Relaxed point defects in Hf3NbO (Pm-3m)

Each is one defect in a periodic cell, named by the atoms that it adds and removes. Nearby atoms may have rearranged, and its site needn't be the most stable one. Unless it was free, the lattice is the bulk crystal's, which may come from another functional.

One interstitial He atom (HeHf12Nb4O4), relaxed in r2SCAN with the lattice free:
21
Lattice="-4.3275 -4.345 -4.6388 -4.3295 -4.389 4.6867 -4.3436 4.3591 4.6404" pbc="T T T"
Hf -6.129 -4.338 -2.303
Hf -6.73 -6.475 -0.027
Nb -8.598 -4.298 -0.013
Hf -6.429 -2.151 0.04
O -6.478 -2.183 2.347
O -2.202 -2.227 2.339
Hf -4.358 -1.738 2.331
O -6.52 2.086 2.265
O -10.769 -6.538 2.382
Hf -8.654 -6.111 2.4
Hf -6.152 -4.385 2.387
Hf -8.691 -2.546 2.398
Hf -7.036 -0.034 2.377
Hf -4.304 1.898 2.474
Nb -8.345 -4.4 4.576
Nb -4.404 4.169 4.624
Hf -6.398 -2.13 4.7
Nb -8.713 -0.158 4.677
Hf -6.584 2.088 4.673
He -9.708 -3.392 5.517
Hf -6.937 -0.016 7.041
